Relaxed structures: Al0.6875Ga0.3125N/AlN on In0.0625Al0.9375N(0001)

Each layer is strained to the substrate's lattice, and an alloy is one quasirandom cell.

Bulk Al0.6875Ga0.3125N, strained in its (0001) plane (11 Al, 5 Ga and 16 N atoms), relaxed in r2SCAN+rVV10:
32
Lattice="6.258 0 0 -3.129 5.4196 0 0 0 10.0844" pbc="T T T"
N 3.169 3.594 0.619
N 1.564 0.9 0.699
N 4.695 0.942 0.681
N -0.036 3.594 0.676
Al 0.004 1.807 1.27
Al 3.127 1.814 1.257
Al -1.569 4.513 1.269
Ga 1.572 4.509 1.263
N 0.034 1.828 3.164
N 3.094 1.831 3.152
N -1.567 4.515 3.175
N 1.567 4.477 3.212
Al 1.566 0.903 3.767
Ga 4.69 0.911 3.785
Al -0.006 3.613 3.779
Al 3.135 3.611 3.782
N 1.568 0.902 5.668
N 4.69 0.904 5.737
N -0.002 3.614 5.678
N 3.131 3.611 5.674
Al 0.007 1.809 6.264
Al 3.122 1.811 6.278
Al -1.567 4.517 6.263
Al 1.567 4.508 6.275
N 0.006 1.806 8.147
N 3.123 1.846 8.17
N -1.6 4.499 8.158
N 1.598 4.494 8.175
Ga 1.565 0.899 8.818
Ga 4.693 0.906 8.803
Ga -0.006 3.614 8.806
Al 3.133 3.612 8.802

A superlattice of the two layers (41 Al, 7 Ga and 48 N atoms), relaxed in r2SCAN:
96
Lattice="6.258 0 0 -3.129 5.4196 0 0 0 29.9621" pbc="T T T"
N -0.038 3.594 0.649
N 3.165 3.594 0.648
N 1.564 0.9 0.669
N 4.693 0.942 0.657
Al 3.125 1.808 1.25
Al 0.003 1.808 1.251
Al -1.565 4.517 1.259
Ga 1.563 4.512 1.259
N 3.093 1.828 3.148
N 0.034 1.828 3.152
N -1.565 4.516 3.17
N 1.563 4.477 3.21
Al 1.565 0.903 3.756
Ga 4.691 0.911 3.774
Al -0.008 3.611 3.771
Al 3.135 3.61 3.767
N 1.566 0.903 5.662
N 4.691 0.904 5.732
N -0.003 3.613 5.673
N 3.13 3.61 5.665
Al 0.007 1.808 6.255
Al 3.121 1.811 6.266
Al -1.568 4.517 6.251
Al 1.567 4.508 6.263
N 0.006 1.806 8.143
N 3.123 1.846 8.163
N -1.6 4.5 8.15
N 1.598 4.494 8.168
Ga 1.565 0.899 8.807
Ga 4.692 0.906 8.794
Ga -0.006 3.614 8.796
Al 3.133 3.612 8.789
N 3.169 3.594 10.695
N 1.565 0.901 10.779
N 4.695 0.944 10.761
N -0.037 3.594 10.756
Al 0.004 1.808 11.343
Al 3.126 1.815 11.332
Al -1.57 4.514 11.342
Ga 1.573 4.51 11.336
N 0.035 1.829 13.24
N 3.094 1.833 13.233
N -1.567 4.515 13.254
N 1.568 4.477 13.292
Al 1.566 0.904 13.839
Ga 4.693 0.912 13.858
Al -0.006 3.612 13.851
Al 3.136 3.611 13.858
N 1.566 0.904 15.746
N 4.694 0.906 15.813
N -0.002 3.612 15.753
N 3.132 3.611 15.757
Al 0.008 1.81 16.347
Al 3.123 1.809 16.35
Al -1.563 4.518 16.337
Al 1.565 4.509 16.343
N 0.005 1.808 18.242
N 3.126 1.808 18.244
N -1.564 4.517 18.236
N 1.565 4.513 18.24
Al 1.565 0.902 18.824
Al 4.694 0.903 18.816
Al 0 3.614 18.821
Al 3.13 3.614 18.821
N 1.565 0.902 20.719
N 4.694 0.903 20.714
N 0 3.613 20.717
N 3.13 3.614 20.717
Al 0 1.806 21.296
Al 3.13 1.806 21.296
Al -1.564 4.516 21.299
Al 1.565 4.516 21.296
N 0 1.806 23.192
N 3.13 1.806 23.192
N -1.564 4.516 23.194
N 1.565 4.516 23.192
Al 1.565 0.903 23.77
Al 4.694 0.903 23.772
Al 0.001 3.613 23.772
Al 3.129 3.613 23.772
N 1.565 0.903 25.665
N 4.694 0.903 25.669
N 0.001 3.612 25.668
N 3.128 3.613 25.669
Al 0.001 1.805 26.247
Al 3.128 1.805 26.247
Al -1.564 4.517 26.244
Al 1.565 4.516 26.251
N 0.002 1.804 28.142
N 3.127 1.804 28.142
N -1.565 4.519 28.138
N 1.564 4.517 28.149
Al 1.564 0.901 28.727
Al 4.693 0.906 28.723
Al -0.005 3.612 28.719
Al 3.133 3.612 28.719

A superlattice of the two layers (42 Al, 6 Ga and 48 N atoms), relaxed in r2SCAN:
96
Lattice="6.258 0 0 -3.129 5.4196 0 0 0 29.9621" pbc="T T T"
N 3.094 1.825 0.646
N 1.563 4.475 0.646
N 0.033 1.826 0.65
N -1.565 4.515 0.666
Al 3.128 3.613 1.248
Al 1.565 0.901 1.25
Ga 4.691 0.901 1.261
Al -0.001 3.614 1.252
N 3.127 3.612 3.149
N 1.566 0.902 3.153
N 4.69 0.901 3.219
N 0 3.615 3.157
Al 0.007 1.809 3.741
Al -1.568 4.515 3.736
Al 3.121 1.812 3.751
Al 1.567 4.507 3.756
N 0.005 1.806 5.63
N -1.601 4.499 5.639
N 3.122 1.847 5.65
N 1.598 4.493 5.66
Ga 1.565 0.899 6.296
Ga 4.691 0.907 6.281
Ga -0.007 3.614 6.285
Al 3.133 3.612 6.281
N -0.037 3.594 8.248
N 3.168 3.594 8.189
N 1.564 0.901 8.271
N 4.694 0.944 8.253
Al 0.004 1.808 8.837
Al 3.126 1.815 8.827
Al -1.57 4.514 8.836
Ga 1.572 4.51 8.828
N 0.035 1.829 10.736
N 3.094 1.833 10.729
N -1.568 4.516 10.75
N 1.567 4.478 10.788
Al 1.565 0.904 11.337
Al -0.007 3.612 11.348
Ga 4.692 0.913 11.355
Al 3.135 3.612 11.355
N 1.566 0.904 13.245
N 4.693 0.907 13.313
N -0.002 3.612 13.252
N 3.132 3.612 13.256
Al 0.007 1.81 13.847
Al -1.564 4.518 13.838
Al 1.564 4.51 13.844
Al 3.123 1.81 13.851
N 0.005 1.809 15.745
N 3.125 1.808 15.747
N -1.564 4.518 15.739
N 1.565 4.513 15.743
Al 1.565 0.903 16.328
Al 4.694 0.903 16.319
Al 0 3.614 16.325
Al 3.13 3.614 16.326
N 1.565 0.903 18.225
N 4.694 0.903 18.22
N 0 3.614 18.224
N 3.13 3.614 18.224
Al 0 1.807 18.803
Al 3.13 1.807 18.803
Al -1.564 4.516 18.806
Al 1.565 4.517 18.803
N 0 1.807 20.702
N 3.13 1.807 20.701
N -1.564 4.516 20.703
N 1.565 4.517 20.701
Al 1.565 0.904 21.282
Al 4.694 0.903 21.282
Al 0.001 3.613 21.282
Al 3.129 3.613 21.282
N 1.565 0.904 23.18
N 4.694 0.903 23.18
N 0.001 3.613 23.18
N 3.129 3.613 23.18
Al 0 1.806 23.761
Al 3.129 1.806 23.762
Al -1.564 4.516 23.76
Al 1.565 4.516 23.761
N 0 1.806 25.659
N 3.129 1.806 25.66
N -1.564 4.516 25.656
N 1.564 4.516 25.659
Al 1.564 0.902 26.239
Al 4.694 0.903 26.242
Al -0.001 3.613 26.238
Al 3.13 3.613 26.238
N 1.564 0.9 28.135
N 4.694 0.903 28.142
N -0.002 3.613 28.135
N 3.131 3.614 28.135
Al 0.002 1.808 28.716
Al 3.126 1.807 28.714
Al -1.565 4.516 28.723
Al 1.564 4.512 28.713
